Relaxed crystal structures

Nb2VAlB8 (P6/mmm), relaxed in r2SCAN:
{"group": "P6/mmm", "cell": {"a": 3.026, "c": 13.162}, "sites": [["Nb", "2e", 0, 0, 0.2396], ["V", "1a", 0, 0, 0], ["Al", "1b", 0, 0, 0.5], ["B", "4h", "1/3", "2/3", 0.1138], ["B", "4h", "1/3", "2/3", 0.3772]]}

LiNbB3 (R-3m), relaxed in r2SCAN:
{"group": "R-3m", "cell": {"a": 3.046, "c": 39.057}, "sites": [["Nb", "6c", 0, 0, 0.0435], ["Li", "6c", 0, 0, 0.126], ["B", "6c", 0, 0, 0.3333], ["B", "6c", 0, 0, 0.4205], ["B", "6c", 0, 0, 0.2461]]}

LiMgNb2B6 (R3m), no spin, relaxed in r2SCAN:
{"group": "R3m", "cell": {"a": 3.058, "c": 38.837}, "sites": [["Nb", "3a", 0, 0, 0.0446], ["Nb", "3a", 0, 0, 0.9582], ["Li", "3a", 0, 0, 0.1289], ["Mg", "3a", 0, 0, 0.8675], ["B", "3a", 0, 0, 0.3347], ["B", "3a", 0, 0, 0.668], ["B", "3a", 0, 0, 0.4217], ["B", "3a", 0, 0, 0.2469], ["B", "3a", 0, 0, 0.7551], ["B", "3a", 0, 0, 0.5803]]}

LiNbB4 (C2/m), relaxed in r2SCAN:
{"group": "C2/m", "cell": {"a": 8.5, "b": 3.035, "c": 8.71, "beta": 105.31}, "sites": [["Nb", "4i", 0.8812, 0, 0.1237], ["Li", "4i", 0.635, 0, 0.3869], ["B", "4i", 0.1754, 0, 0.1674], ["B", "4i", 0.3498, 0, 0.3301], ["B", "4i", 0.5876, 0, 0.0882], ["B", "4i", 0.925, 0, 0.4123]]}

LiNbB3H (Cmcm), relaxed in r2SCAN:
{"group": "Cmcm", "cell": {"a": 3.362, "b": 20.268, "c": 3.078}, "sites": [["Li", "4c", 0, 0.186, 0.25], ["Nb", "4c", 0, 0.9356, 0.25], ["B", "4c", 0, 0.3502, 0.25], ["B", "4c", 0, 0.5226, 0.25], ["B", "4c", 0, 0.6106, 0.25], ["H", "4c", 0, 0.2887, 0.25]]}

LiNb2B6H2 (Amm2), no spin, relaxed in r2SCAN:
{"group": "Amm2", "cell": {"a": 3.055, "b": 3.321, "c": 20.103}, "sites": [["Li", "2a", 0, 0, 0.192], ["Nb", "2a", 0, 0, 0.9274], ["Nb", "2b", 0.5, 0, 0.0614], ["B", "2a", 0, 0, 0.3418], ["B", "2b", 0.5, 0, 0.6469], ["B", "2a", 0, 0, 0.5166], ["B", "2b", 0.5, 0, 0.4711], ["B", "2a", 0, 0, 0.6065], ["B", "2b", 0.5, 0, 0.3812], ["H", "2a", 0, 0, 0.2822], ["H", "2b", 0.5, 0, 0.7077]]}

NaNbB3H (Cmcm), relaxed in r2SCAN:
{"group": "Cmcm", "cell": {"a": 3.368, "b": 26.015, "c": 3.089}, "sites": [["Na", "4c", 0, 0.1699, 0.25], ["Nb", "4c", 0, 0.9491, 0.25], ["B", "4c", 0, 0.3839, 0.25], ["B", "4c", 0, 0.5175, 0.25], ["B", "4c", 0, 0.5866, 0.25], ["H", "4c", 0, 0.3361, 0.25]]}

MgNbB3H (Cmcm), no spin, relaxed in r2SCAN:
{"group": "Cmcm", "cell": {"a": 3.352, "b": 22.779, "c": 3.085}, "sites": [["Mg", "4c", 0, 0.1867, 0.25], ["Nb", "4c", 0, 0.9427, 0.25], ["B", "4c", 0, 0.3671, 0.25], ["B", "4c", 0, 0.5199, 0.25], ["B", "4c", 0, 0.5986, 0.25], ["H", "4c", 0, 0.3132, 0.25]]}

LiNbB3H (Cm), no spin, relaxed in r2SCAN:
{"group": "Cm", "cell": {"a": 8.49, "b": 3.056, "c": 8.604, "beta": 103.78}, "sites": [["Nb", "2a", 0.75, 0, 0], ["Nb", "2a", -0.0017, 0, 0.77], ["Li", "2a", 0.4954, 0, 0.2404], ["Li", "2a", 0.2602, 0, 0.4913], ["B", "2a", 0.0413, 0, 0.046], ["B", "2a", 0.208, 0, 0.2115], ["B", "2a", 0.7805, 0, 0.2836], ["B", "2a", 0.454, 0, 0.9616], ["B", "2a", 0.2874, 0, 0.7782], ["B", "2a", 0.7017, 0, 0.6968], ["H", "2a", 0.897, 0, 0.405], ["H", "2a", 0.6489, 0, 0.5489]]}

LiNbB3H (Imma), no spin, relaxed in r2SCAN:
{"group": "Imma", "cell": {"a": 3.357, "b": 3.073, "c": 21.667}, "sites": [["Nb", "4e", 0, 0.25, 0.5604], ["Li", "4e", 0, 0.25, 0.3269], ["B", "4e", 0, 0.25, 0.0211], ["B", "4e", 0, 0.25, 0.1035], ["B", "4e", 0, 0.25, 0.8594], ["H", "4e", 0, 0.25, 0.8018]]}

Nb3B4H4 (Cmmm), no spin, relaxed in r2SCAN:
{"group": "Cmmm", "cell": {"a": 3.045, "b": 20.755, "c": 3.195}, "sites": [["Nb", "2a", 0, 0, 0], ["Nb", "4i", 0, 0.3665, 0], ["B", "4j", 0, 0.4552, 0.5], ["B", "4j", 0, 0.0875, 0.5], ["H", "4j", 0, 0.3136, 0.5], ["H", "4i", 0, 0.1904, 0]]}

LiNbB2H (Pmmn), relaxed in r2SCAN:
{"group": "Pmmn", "origin": 2, "cell": {"a": 3.361, "b": 3.095, "c": 9.202}, "sites": [["Nb", "2b", 0.25, 0.75, 0.9005], ["B", "2b", 0.25, 0.75, 0.1825], ["B", "2a", 0.25, 0.25, 0.2787], ["H", "2a", 0.25, 0.25, 0.4144], ["Li", "2a", 0.25, 0.25, 0.639]]}
